Relaxed structures from a DFT study of Al on Ga's site at the threading mixed (a+c) dislocation in GaN (P63mc)

They can include metastable forms and reference structures, such as a clean host or a free molecule. Learned potentials proposed many of the starting structures, and made any amorphous part.

Carriers that the clean core traps (336 Ga and 336 N atoms, charge -2), relaxed in r2SCAN:
672
Lattice="19.2073 -19.3712 2.4399 18.9034 19.3712 -3.2153 0 0 10.3674" pbc="T T T"
N 16.96 11.996 -1.865
N 21.714 9.215 -1.771
N 20.174 11.985 -1.755
N 23.34 11.995 -1.79
N 15.492 14.846 -1.805
N 18.736 14.77 -1.656
Ga 13.679 10.166 -1.56
N 21.926 14.762 -1.635
Ga 28.045 7.45 -1.502
Ga 26.452 10.163 -1.367
N 20.631 17.536 -1.43
N 17.457 17.574 -1.439
Ga 16.894 10.118 -1.276
Ga 15.341 12.949 -1.316
Ga 24.915 7.425 -1.196
Ga 23.3 10.159 -1.176
Ga 24.94 12.915 -1.183
Ga 26.623 4.717 -1.122
Ga 18.548 7.349 -1.135
Ga 21.759 7.388 -1.08
Ga 20.115 10.132 -1.146
Ga 18.574 12.899 -1.126
Ga 21.775 12.906 -1.087
Ga 17.158 15.698 -0.997
Ga 20.344 4.611 -0.902
Ga 23.516 4.647 -0.931
Ga 20.361 15.671 -0.936
Ga 28.591 2.088 -0.794
Ga 25.462 1.912 -0.691
Ga 19.082 18.45 -0.711
Ga 35.334 0.974 -0.627
Ga 32.2 1.266 -0.618
Ga 19.147 1.819 -0.609
Ga 22.307 1.863 -0.624
Ga 30.314 -0.515 -0.495
N 32.568 4.786 -0.369
Ga 21.061 -0.929 -0.288
Ga 24.222 -0.891 -0.321
Ga 27.361 -0.809 -0.342
N 7.063 4.641 -0.292
Ga 12.852 0.549 -0.131
Ga 34.168 3.785 -0.113
N 10.324 4.58 -0.136
N 8.85 7.4 -0.076
Ga 26.21 -3.634 0.014
Ga 9.878 0.842 0.018
Ga 3.565 0.918 0.048
Ga 6.729 0.911 0.031
N 31.306 -4.394 0.116
N 10.517 10.212 0.088
Ga 29.481 -3.556 0.218
N 12.107 7.335 0.201
Ga 16.793 -3.798 0.324
Ga 5.437 3.695 0.256
Ga 8.642 3.667 0.316
N 29.559 4.798 0.273
N 13.664 4.432 0.356
Ga 7.206 6.47 0.443
N 27.984 7.471 0.438
N 13.725 10.178 0.413
Ga 11.906 3.589 0.527
Ga 10.423 6.417 0.621
N 15.332 7.28 0.583
N 26.409 10.184 0.577
Ga 31.276 -6.288 0.721
N 12.208 -4.768 0.733
Ga 31.191 4.059 0.716
N 24.895 7.42 0.75
N 16.922 10.123 0.689
N 15.381 12.969 0.652
Ga 15.398 -6.584 0.841
N 26.598 4.693 0.82
N 18.571 7.329 0.828
N 20.119 10.135 0.812
N 23.282 10.168 0.775
N 18.579 12.918 0.834
N 24.897 12.945 0.766
N 10.646 -7.434 0.889
N 17.154 4.498 0.946
Ga 29.61 6.602 0.89
N 21.765 7.375 0.875
Ga 12.078 9.21 0.854
N 21.754 12.928 0.867
N 33.486 -1.649 1.005
N 23.531 4.623 1.02
Ga 13.664 6.29 0.995
N 17.145 15.729 0.964
N 20.331 15.705 1.02
Ga 13.845 -9.268 1.079
N 20.378 4.58 1.057
Ga 28.02 9.274 1.065
Ga 13.698 12.052 1.068
N 7.553 -7.387 1.238
Ga 13.849 -4.038 1.19
N 28.645 2.011 1.156
Ga 15.277 9.17 1.183
N 19.045 18.494 1.243
Ga 12.28 -6.578 1.341
N 9.226 -4.666 1.268
Ga 33.129 -3.536 1.252
N 35.356 1.033 1.332
N 32.231 1.35 1.321
N 22.339 1.831 1.333
N 25.497 1.877 1.267
Ga 26.504 6.534 1.319
Ga 24.88 9.25 1.345
N 30.295 -0.527 1.431
N 16.027 1.614 1.373
N 19.179 1.772 1.351
Ga 28.198 3.838 1.41
Ga 16.952 6.395 1.41
Ga 18.51 9.197 1.406
Ga 16.935 11.98 1.351
Ga 23.341 11.992 1.443
Ga 15.461 14.799 1.408
Ga 10.694 -9.237 1.505
N 6.16 -4.609 1.495
Ga 23.373 6.479 1.525
Ga 21.717 9.225 1.459
Ga 20.158 11.976 1.471
N 11.196 -1.986 1.561
N 24.244 -0.925 1.634
N 27.37 -0.847 1.606
Ga 15.65 3.489 1.628
Ga 20.191 6.449 1.556
Ga 18.708 14.744 1.566
Ga 21.905 14.746 1.595
N 8.052 -1.853 1.679
N 14.757 -1.381 1.707
N 17.909 -1.07 1.733
N 21.085 -0.97 1.669
Ga 35.141 -0.855 1.747
Ga 25.141 3.734 1.686
Ga 9.166 -6.503 1.783
N 4.893 -1.834 1.757
N 12.835 0.568 1.8
Ga 18.827 3.648 1.759
Ga 22.006 3.696 1.777
N 34.143 3.87 1.821
Ga 17.43 17.534 1.786
Ga 20.602 17.511 1.797
Ga 10.833 -3.823 1.851
N 23.029 -3.714 1.945
Ga 32.114 -0.582 1.883
N 19.874 -3.756 2.026
N 26.229 -3.672 1.974
N 3.589 0.941 2.003
N 6.75 0.936 1.986
N 9.889 0.877 1.969
Ga 23.973 0.949 2.049
Ga 27.154 1.034 1.985
Ga 30.349 1.457 2.021
N 23.061 -14.725 2.119
Ga 7.766 -3.71 2.133
Ga 17.68 0.818 2.122
Ga 20.813 0.907 2.088
Ga 33.846 2.015 2.13
N 19.896 -14.72 2.193
N 24.82 -11.968 2.246
N 21.621 -6.49 2.191
N 24.812 -6.46 2.166
N 29.481 -3.547 2.155
N 5.458 3.717 2.214
N 21.626 -11.98 2.27
N 23.265 -9.225 2.259
N 26.481 -9.196 2.312
N 28.053 -6.398 2.311
N 16.771 -3.888 2.262
Ga 4.63 -3.693 2.253
Ga 29.042 -1.667 2.342
Ga 14.658 0.573 2.259
N 8.667 3.697 2.278
N 16.782 -14.654 2.389
N 18.473 -11.968 2.436
N 20.091 -9.247 2.363
N 18.473 -6.541 2.379
Ga 19.559 -1.889 2.447
Ga 22.719 -1.842 2.386
Ga 25.882 -1.791 2.373
Ga 12.87 -1.388 2.403
Ga 9.7 -1.003 2.379
Ga 6.517 -0.931 2.446
N 7.224 6.488 2.404
Ga 19.605 -18.453 2.525
Ga 16.392 -2.039 2.541
Ga 3.344 -0.925 2.487
N 11.932 3.591 2.482
N 31.069 3.769 2.537
N 16.937 -9.257 2.626
N 10.456 6.434 2.588
Ga 21.471 -15.685 2.723
N 31.346 -6.298 2.698
Ga 21.492 -4.624 2.692
Ga 24.666 -4.583 2.662
Ga 11.557 1.704 2.697
Ga 2.041 1.845 2.732
Ga 5.208 1.849 2.705
Ga 8.381 1.818 2.713
Ga 18.334 -15.677 2.84
Ga 23.22 -12.908 2.849
N 15.335 -11.934 2.76
Ga 23.238 -7.371 2.842
N 15.341 -6.564 2.779
Ga 27.922 -4.492 2.778
N 29.547 6.542 2.828
N 12.114 9.204 2.826
Ga 20.061 -12.92 2.943
Ga 21.696 -10.153 2.939
Ga 24.874 -10.124 2.906
Ga 26.443 -7.324 2.892
Ga 18.389 -4.684 2.865
Ga 7.091 4.614 2.931
Ga 32.673 4.688 2.877
Ga 28.083 -10.11 3.025
N 13.787 -9.239 3.019
Ga 20.089 -7.41 2.955
N 13.729 -3.788 3.014
N 13.735 6.309 2.971
N 27.972 9.246 3.007
N 13.722 12.068 3.041
Ga 18.552 -10.163 3.123
Ga 29.679 -7.268 3.13
Ga 10.348 4.535 3.079
Ga 8.848 7.382 3.141
Ga 16.938 -12.885 3.183
N 12.204 -11.893 3.208
Ga 16.969 -7.441 3.242
N 33.136 -3.526 3.212
N 15.312 9.174 3.155
N 12.215 -6.528 3.28
Ga 15.318 -4.724 3.337
N 28.1 3.747 3.348
N 26.45 6.491 3.263
N 24.854 9.234 3.292
Ga 10.488 10.199 3.3
N 16.96 11.996 3.318
N 10.638 -9.206 3.446
Ga 31.386 -4.434 3.363
N 16.984 6.375 3.377
Ga 12.08 7.303 3.413
N 18.529 9.195 3.368
N 21.714 9.215 3.412
N 20.174 11.985 3.429
N 23.34 11.995 3.393
N 15.492 14.846 3.379
Ga 15.414 -10.143 3.455
Ga 29.703 4.746 3.518
N 20.186 6.425 3.513
N 23.342 6.449 3.476
N 18.736 14.77 3.528
N 21.926 14.762 3.549
Ga 13.83 -12.804 3.603
N 15.56 3.509 3.558
N 25.075 3.681 3.633
Ga 13.757 4.427 3.615
Ga 13.679 10.166 3.624
Ga 13.841 -7.444 3.678
N 9.106 -6.464 3.726
N 35.112 -0.811 3.699
N 18.784 3.615 3.716
N 21.957 3.653 3.73
Ga 28.045 7.45 3.682
N 17.457 17.574 3.745
N 10.737 -3.742 3.786
N 32.088 -0.564 3.819
Ga 15.296 7.29 3.794
Ga 26.452 10.163 3.816
N 20.631 17.536 3.753
Ga 12.266 -10.107 3.876
N 27.086 0.978 3.945
Ga 16.894 10.118 3.907
Ga 15.341 12.949 3.867
Ga 12.353 -4.727 3.979
N 20.76 0.856 4.041
N 23.911 0.895 4.005
N 30.288 1.356 3.96
Ga 18.548 7.349 4.048
Ga 24.915 7.425 3.988
Ga 20.115 10.132 4.038
Ga 23.3 10.159 4.008
Ga 24.94 12.915 4.001
Ga 10.71 -7.415 4.133
N 7.701 -3.662 4.079
N 17.629 0.781 4.071
N 33.842 2.096 4.078
Ga 26.623 4.717 4.062
Ga 21.759 7.388 4.104
Ga 18.574 12.899 4.057
Ga 21.775 12.906 4.097
N 4.582 -3.654 4.205
Ga 33.467 -1.732 4.224
N 14.624 0.546 4.192
Ga 17.097 4.551 4.16
Ga 17.158 15.698 4.187
Ga 20.361 15.671 4.247
N 22.667 -1.894 4.34
N 25.832 -1.847 4.328
N 28.971 -1.751 4.297
N 12.82 -1.322 4.338
N 9.64 -0.955 4.338
Ga 20.344 4.611 4.281
Ga 23.516 4.647 4.252
N 19.508 -1.944 4.402
N 3.297 -0.883 4.441
N 6.459 -0.887 4.402
Ga 28.591 2.088 4.389
N 19.628 -18.42 4.481
Ga 7.578 -7.386 4.479
Ga 9.256 -4.69 4.511
N 16.391 -2.117 4.491
Ga 25.462 1.912 4.492
Ga 19.082 18.45 4.472
N 21.441 -4.666 4.644
N 24.635 -4.62 4.621
Ga 35.334 0.974 4.557
Ga 32.2 1.266 4.566
Ga 15.993 1.718 4.592
Ga 19.147 1.819 4.575
Ga 22.307 1.863 4.56
N 21.488 -15.662 4.676
Ga 6.153 -4.624 4.731
N 27.906 -4.548 4.747
Ga 30.315 -0.515 4.689
N 11.493 1.778 4.656
N 1.994 1.888 4.685
N 5.162 1.889 4.66
N 8.337 1.863 4.669
N 18.341 -15.641 4.79
N 23.227 -12.892 4.804
N 23.215 -7.388 4.797
N 18.313 -4.743 4.81
Ga 11.148 -2.068 4.794
Ga 27.361 -0.809 4.841
N 32.568 4.786 4.815
N 20.053 -12.902 4.893
N 21.68 -10.152 4.889
N 24.875 -10.122 4.864
N 20.043 -7.431 4.902
N 26.442 -7.343 4.855
Ga 8.024 -1.884 4.906
Ga 14.733 -1.285 4.945
Ga 21.061 -0.929 4.896
Ga 24.222 -0.891 4.863
N 7.063 4.642 4.892
N 28.103 -10.111 4.991
Ga 4.865 -1.855 4.985
Ga 17.886 -0.998 4.955
N 10.324 4.58 5.047
N 16.91 -12.86 5.125
N 18.517 -10.162 5.068
N 29.711 -7.287 5.103
Ga 12.852 0.549 5.053
Ga 34.168 3.785 5.071
N 8.85 7.4 5.107
Ga 18.09 -17.506 5.245
N 16.9 -7.471 5.185
Ga 23.009 -3.679 5.172
Ga 26.21 -3.634 5.198
Ga 9.878 0.842 5.202
Ga 3.565 0.918 5.232
Ga 6.729 0.911 5.215
Ga 23.1 -14.752 5.349
N 15.202 -4.813 5.275
N 31.306 -4.394 5.3
Ga 19.862 -3.712 5.259
N 10.517 10.212 5.272
Ga 19.95 -14.757 5.427
N 15.359 -10.158 5.396
Ga 21.623 -6.462 5.423
Ga 24.8 -6.431 5.393
Ga 29.481 -3.555 5.402
Ga 5.437 3.695 5.44
N 12.107 7.335 5.385
N 13.766 -12.838 5.543
Ga 21.659 -11.991 5.503
Ga 24.836 -11.977 5.472
Ga 23.275 -9.215 5.489
Ga 26.473 -9.19 5.534
Ga 28.022 -6.375 5.53
Ga 16.793 -3.798 5.508
Ga 8.642 3.667 5.5
N 13.664 4.432 5.54
N 29.559 4.798 5.457
Ga 16.857 -14.708 5.63
Ga 20.12 -9.238 5.599
N 13.766 -7.479 5.618
Ga 18.496 -6.509 5.619
Ga 7.206 6.47 5.627
N 27.984 7.471 5.622
N 13.725 10.178 5.597
Ga 18.526 -11.987 5.675
Ga 11.906 3.589 5.711
N 12.205 -10.135 5.816
Ga 10.423 6.417 5.804
N 15.332 7.28 5.766
N 26.409 10.184 5.761
N 15.382 12.969 5.836
Ga 16.985 -9.265 5.867
Ga 31.276 -6.288 5.905
N 12.208 -4.768 5.917
Ga 31.191 4.06 5.9
N 24.895 7.42 5.934
N 16.922 10.123 5.873
N 24.897 12.945 5.949
Ga 15.402 -11.971 6.001
Ga 15.398 -6.584 6.025
N 26.598 4.693 6.003
N 18.57 7.329 6.012
Ga 12.078 9.21 6.037
N 20.119 10.135 5.995
N 23.282 10.168 5.958
N 18.579 12.918 6.018
N 10.646 -7.434 6.073
N 17.154 4.498 6.13
Ga 29.61 6.602 6.074
N 21.765 7.375 6.058
N 21.754 12.928 6.05
N 17.145 15.729 6.148
N 33.486 -1.649 6.188
N 20.378 4.58 6.241
N 23.531 4.623 6.203
Ga 13.664 6.29 6.178
Ga 28.02 9.274 6.249
N 20.331 15.705 6.204
Ga 13.845 -9.268 6.262
N 28.645 2.011 6.34
Ga 13.698 12.052 6.252
N 7.553 -7.387 6.422
Ga 13.849 -4.038 6.374
Ga 33.129 -3.536 6.435
Ga 15.277 9.17 6.367
N 19.045 18.494 6.426
Ga 12.274 -11.932 6.451
Ga 12.28 -6.578 6.525
N 9.226 -4.666 6.452
N 35.356 1.033 6.516
N 32.231 1.35 6.505
N 19.179 1.772 6.535
N 22.339 1.831 6.517
N 25.497 1.877 6.451
Ga 26.504 6.534 6.503
Ga 24.88 9.25 6.529
Ga 16.935 11.98 6.535
N 30.295 -0.527 6.615
N 16.027 1.614 6.556
Ga 28.198 3.838 6.594
Ga 16.952 6.395 6.594
Ga 18.51 9.197 6.59
Ga 21.717 9.225 6.643
Ga 23.341 11.992 6.627
Ga 15.461 14.799 6.591
Ga 10.694 -9.237 6.688
N 6.16 -4.609 6.679
N 11.196 -1.986 6.744
Ga 20.191 6.449 6.739
Ga 23.373 6.479 6.709
Ga 20.158 11.976 6.655
Ga 18.708 14.744 6.75
N 24.244 -0.925 6.817
N 27.37 -0.847 6.79
Ga 15.65 3.489 6.812
Ga 21.905 14.746 6.778
N 8.052 -1.853 6.862
N 4.893 -1.834 6.941
N 14.757 -1.381 6.891
N 17.909 -1.07 6.916
N 21.085 -0.97 6.853
Ga 35.141 -0.855 6.93
Ga 18.827 3.648 6.942
Ga 25.141 3.734 6.87
Ga 9.166 -6.503 6.966
Ga 10.833 -3.823 7.034
N 12.836 0.568 6.984
Ga 22.006 3.696 6.96
N 34.143 3.87 7.005
Ga 17.43 17.534 6.969
Ga 20.602 17.511 6.98
N 23.029 -3.714 7.128
Ga 32.114 -0.582 7.067
N 18.045 -17.455 7.198
N 19.874 -3.756 7.21
N 26.229 -3.672 7.158
N 3.589 0.941 7.187
N 6.75 0.936 7.17
N 9.889 0.877 7.153
Ga 23.973 0.949 7.233
Ga 27.154 1.035 7.169
Ga 30.349 1.458 7.204
N 23.061 -14.725 7.303
Ga 7.766 -3.71 7.316
N 29.481 -3.547 7.339
Ga 17.68 0.818 7.306
Ga 20.813 0.907 7.271
Ga 33.846 2.015 7.313
N 19.896 -14.72 7.376
N 24.82 -11.968 7.43
N 23.265 -9.225 7.443
N 21.621 -6.49 7.374
N 24.812 -6.46 7.35
N 16.771 -3.888 7.446
Ga 4.63 -3.693 7.437
Ga 14.658 0.573 7.443
N 5.458 3.717 7.397
N 21.626 -11.98 7.454
N 20.091 -9.247 7.546
N 26.481 -9.196 7.496
N 28.053 -6.397 7.495
Ga 29.042 -1.666 7.525
N 8.667 3.697 7.462
N 16.782 -14.654 7.573
N 18.473 -11.968 7.62
N 18.473 -6.541 7.562
Ga 19.559 -1.889 7.631
Ga 22.719 -1.842 7.57
Ga 25.882 -1.791 7.556
Ga 12.87 -1.388 7.587
Ga 9.7 -1.003 7.563
Ga 6.517 -0.931 7.63
N 7.224 6.488 7.587
Ga 19.605 -18.453 7.709
Ga 16.392 -2.039 7.724
Ga 3.344 -0.925 7.67
N 11.932 3.591 7.665
N 31.069 3.768 7.721
N 16.937 -9.257 7.809
Ga 24.666 -4.583 7.846
N 10.456 6.434 7.771
Ga 21.471 -15.685 7.907
N 15.335 -11.934 7.943
N 31.346 -6.298 7.882
Ga 21.492 -4.624 7.876
Ga 11.557 1.704 7.881
Ga 2.041 1.845 7.915
Ga 5.208 1.849 7.889
Ga 8.381 1.818 7.896
Ga 18.335 -15.677 8.024
Ga 23.22 -12.908 8.033
Ga 23.238 -7.371 8.026
N 15.341 -6.564 7.963
Ga 18.389 -4.684 8.049
Ga 27.922 -4.492 7.962
N 29.547 6.542 8.012
N 12.114 9.204 8.01
Ga 20.061 -12.92 8.127
Ga 21.696 -10.153 8.122
Ga 24.874 -10.124 8.09
Ga 20.089 -7.41 8.138
Ga 26.443 -7.324 8.076
Ga 7.091 4.614 8.115
Ga 32.673 4.688 8.061
Ga 28.083 -10.11 8.209
N 13.787 -9.239 8.203
N 13.729 -3.788 8.198
N 13.735 6.309 8.155
N 27.972 9.246 8.19
N 13.722 12.068 8.225
Ga 18.552 -10.163 8.307
Ga 29.679 -7.268 8.314
Ga 10.348 4.535 8.263
Ga 8.848 7.382 8.325
N 15.312 9.174 8.339
Ga 16.938 -12.885 8.367
N 12.204 -11.893 8.391
Ga 16.969 -7.441 8.426
N 33.136 -3.526 8.395
N 26.45 6.491 8.447
N 12.215 -6.528 8.464
Ga 15.318 -4.724 8.521
Ga 31.385 -4.434 8.547
N 28.1 3.747 8.532
N 24.854 9.234 8.476
Ga 10.488 10.199 8.484
Ga 15.414 -10.143 8.638
N 10.638 -9.206 8.63
N 16.985 6.375 8.56
Ga 12.08 7.303 8.596
N 18.529 9.195 8.551
N 15.56 3.509 8.742
Ga 29.703 4.745 8.702
N 20.186 6.425 8.697
N 23.342 6.449 8.659
Ga 13.83 -12.804 8.787
N 25.075 3.681 8.817
Ga 13.757 4.427 8.798
Ga 13.841 -7.444 8.862
N 9.106 -6.464 8.91
N 35.112 -0.811 8.883
N 18.784 3.615 8.9
N 21.957 3.653 8.914
N 10.737 -3.742 8.97
N 32.088 -0.564 9.003
Ga 15.296 7.29 8.978
Ga 12.266 -10.107 9.06
N 27.086 0.978 9.129
N 30.288 1.356 9.144
Ga 12.353 -4.727 9.163
N 20.76 0.856 9.225
N 23.91 0.895 9.188
Ga 10.71 -7.415 9.317
N 7.701 -3.662 9.262
N 17.629 0.781 9.254
N 33.842 2.096 9.262
Ga 17.097 4.551 9.344
N 4.582 -3.654 9.388
Ga 33.467 -1.732 9.408
N 14.624 0.546 9.376
N 22.667 -1.894 9.524
N 25.832 -1.847 9.511
N 28.971 -1.751 9.48
N 12.82 -1.322 9.522
N 9.64 -0.955 9.522
N 19.508 -1.944 9.585
N 3.297 -0.883 9.625
N 6.459 -0.887 9.585
N 19.628 -18.42 9.665
Ga 7.578 -7.386 9.663
Ga 9.256 -4.69 9.695
N 16.391 -2.117 9.675
N 21.441 -4.666 9.828
N 24.635 -4.62 9.805
Ga 15.992 1.718 9.776
N 11.493 1.778 9.839
N 5.162 1.889 9.844
N 21.488 -15.662 9.86
Ga 6.153 -4.624 9.915
N 27.906 -4.548 9.93
N 1.994 1.888 9.869
N 8.337 1.863 9.853
N 18.341 -15.641 9.973
N 23.227 -12.892 9.987
N 24.875 -10.122 10.048
N 23.215 -7.388 9.981
N 26.442 -7.343 10.039
N 18.313 -4.743 9.993
Ga 11.148 -2.068 9.977
N 20.053 -12.902 10.076
N 21.68 -10.152 10.073
N 20.043 -7.431 10.086
Ga 8.024 -1.884 10.089
Ga 14.733 -1.285 10.129
Ga 17.886 -0.998 10.138
N 28.103 -10.111 10.175
Ga 4.865 -1.855 10.169
N 16.91 -12.86 10.308
N 18.517 -10.162 10.252
N 29.711 -7.287 10.287
Ga 18.09 -17.506 10.428
N 16.901 -7.471 10.369
Ga 19.862 -3.712 10.443
Ga 23.009 -3.679 10.356
Ga 23.1 -14.752 10.533
N 15.202 -4.813 10.459
Ga 19.95 -14.757 10.611
N 15.359 -10.158 10.58
Ga 21.623 -6.462 10.607
Ga 24.8 -6.431 10.576
N 13.765 -12.838 10.726
Ga 21.659 -11.991 10.687
Ga 24.836 -11.977 10.656
Ga 23.275 -9.215 10.672
Ga 26.473 -9.19 10.718
Ga 28.021 -6.375 10.714
Ga 16.857 -14.708 10.814
Ga 20.12 -9.238 10.783
N 13.766 -7.479 10.802
Ga 18.496 -6.509 10.803
Ga 18.526 -11.987 10.859
N 12.205 -10.135 11
Ga 16.985 -9.266 11.051
Ga 15.402 -11.971 11.185
Ga 12.274 -11.932 11.634
N 18.045 -17.455 12.382
